Relaxed structures: BiAl0.75Sc0.25O3/NaSbO3 on SrTiO3(001)

Each layer is strained to the substrate's lattice, and an alloy is one ordered cell. In a superlattice, the layers' middles were held while the interfaces relaxed.

Bulk BiAl0.75Sc0.25O3, strained in its (001) plane, started from a⁻a⁻c⁻ tilts (BiAl0.75Sc0.25O3), relaxed in r2SCAN:
{"group": "P-1", "cell": {"a": 5.524, "b": 5.524, "c": 7.606, "alpha": 90.01, "beta": 90.2, "gamma": 90.0}, "sites": [["Al", "1a", 0, 0, 0], ["Al", "1b", 0, 0, 0.5], ["Al", "1e", 0.5, 0.5, 0], ["Bi", "2i", 0.0048, 0.5553, 0.7473], ["Bi", "2i", 0.4805, 0.968, 0.2379], ["O", "2i", 0.075, 0.9757, 0.7546], ["O", "2i", 0.1864, 0.7123, 0.4685], ["O", "2i", 0.2246, 0.7285, 0.0429], ["O", "2i", 0.278, 0.1956, 0.4543], ["O", "2i", 0.2818, 0.217, 0.0404], ["O", "2i", 0.4225, 0.4875, 0.7645], ["Sc", "1h", 0.5, 0.5, 0.5]]}

A superlattice of the two layers (8 Al, 11 Bi, 13 Na, 72 O, 13 Sb and 3 Sc atoms), relaxed in r2SCAN:
120
Lattice="5.524 0 0 0 5.524 0 0.0712 -0.0027 45.7275" pbc="T T T"
O 3.974 1.261 0.338
O 4.306 4.038 0.319
O 0.419 0.139 1.811
O 2.381 2.907 1.816
Bi 2.752 5.343 1.807
Bi 5.461 2.41 1.889
O 4.07 1.156 3.432
O 4.488 3.967 3.603
Al 5.523 0.007 3.808
Sc 2.777 2.77 3.842
O 1.126 1.527 4.064
O 1.549 4.442 4.103
Bi 5.468 3.098 5.673
O 5.176 5.384 5.742
Bi 2.579 0.195 5.79
O 3.206 2.71 5.826
O 1.264 1.5 7.28
O 1.583 4.325 7.299
Al 0.026 -0.001 7.606
Al 2.788 2.761 7.606
O 3.993 1.197 7.914
O 4.312 4.022 7.933
O 2.366 2.831 9.398
Bi 2.901 5.345 9.417
O 0.447 0.133 9.473
Bi 0.058 2.456 9.527
O 4.026 1.08 11.062
O 4.532 3.934 11.169
Sc 2.801 2.761 11.41
Al 0.039 5.523 11.41
O 1.07 1.587 11.65
O 1.576 4.441 11.757
Bi 5.543 3.065 13.292
O 5.154 5.388 13.346
Bi 2.7 0.176 13.402
O 3.236 2.69 13.421
O 1.273 1.504 14.876
O 1.583 4.309 14.885
Al 2.818 2.779 15.204
Al 0.051 5.515 15.192
O 4.009 1.194 15.496
O 4.306 4.044 15.522
O 0.452 0.145 17.044
O 2.402 2.787 16.985
Bi 2.978 5.386 17.025
Bi 0.131 2.437 17.087
O 4.068 1.101 18.618
O 4.512 3.97 18.781
Al 0.075 0.019 18.961
Sc 2.831 2.757 18.992
O 1.067 1.602 19.161
O 1.504 4.366 19.327
Bi 0.145 3.102 20.661
Na 2.785 0.158 20.809
O 3.22 2.621 21.007
O 5.137 5.432 20.955
O 1.241 1.579 22.545
O 1.619 4.313 22.475
Sb 0.039 0.024 22.864
Sb 2.846 2.751 22.895
O 4.417 3.947 23.225
O 4.006 1.189 23.288
O 0.58 0.106 24.761
Na 5.551 2.583 24.784
O 2.319 2.908 24.774
Na 2.875 5.334 24.799
O 4.006 1.189 26.318
O 4.42 3.95 26.315
Sb 0.073 0.003 26.662
Sb 2.833 2.766 26.671
O 1.241 1.587 27.008
O 1.664 4.348 27.02
Na 2.79 0.19 28.572
O 3.335 2.641 28.563
Na 0.116 2.952 28.569
O 5.096 5.405 28.559
O 1.239 1.582 30.115
O 1.666 4.344 30.115
Sb 2.833 2.759 30.46
Sb 0.071 5.521 30.46
O 4.001 1.174 30.805
O 4.428 3.936 30.805
O 0.562 0.115 32.368
Na 5.551 2.572 32.368
O 2.342 2.877 32.368
Na 2.878 5.334 32.368
O 4.001 1.174 33.932
O 4.428 3.936 33.932
Sb 2.833 2.759 34.277
Sb 0.071 5.521 34.277
O 1.239 1.582 34.622
O 1.666 4.344 34.622
Na 2.789 0.184 36.185
O 3.324 2.642 36.185
Na 0.116 2.946 36.185
O 5.104 5.404 36.185
O 1.242 1.575 37.742
O 1.664 4.339 37.735
Sb 2.834 2.757 38.081
Sb 0.075 5.516 38.1
O 4.003 1.174 38.434
O 4.427 3.932 38.433
O 0.568 0.104 40.01
Na 5.552 2.558 39.993
O 2.33 2.879 39.973
Na 2.885 5.331 39.993
O 4.012 1.166 41.545
O 4.436 3.926 41.549
Sb 2.844 2.748 41.856
Sb 0.081 5.511 41.939
O 1.271 1.573 42.242
O 1.684 4.317 42.253
Na 2.858 0.162 43.743
O 3.356 2.621 43.757
Na 0.11 2.935 43.759
O 5.189 5.414 43.831
O 1.199 1.661 45.47
O 1.742 4.475 45.473
Sb 2.806 2.802 45.59
Al 0.138 5.504 45.59
